Relaxed structures: AuSn2 with Zn on 4 of 16 Sn sites

The cell and atoms relaxed within their starting symmetry. The learned potential PET-MAD chose the sites of any additives.

The crystal (Au8Sn12Zn4), relaxed in r2SCAN:
{"group": "P2_1/c", "cell": {"a": 12.033, "b": 6.529, "c": 7.069, "beta": 90.9}, "sites": [["Au", "4e", 0.1228, 0.0064, 0.9071], ["Au", "4e", 0.391, 0.5136, 0.9061], ["Sn", "4e", 0.0778, 0.6231, 0.7662], ["Sn", "4e", 0.1917, 0.1203, 0.5531], ["Sn", "4e", 0.3432, 0.5817, 0.525], ["Zn", "4e", 0.4279, 0.1631, 0.7384]]}
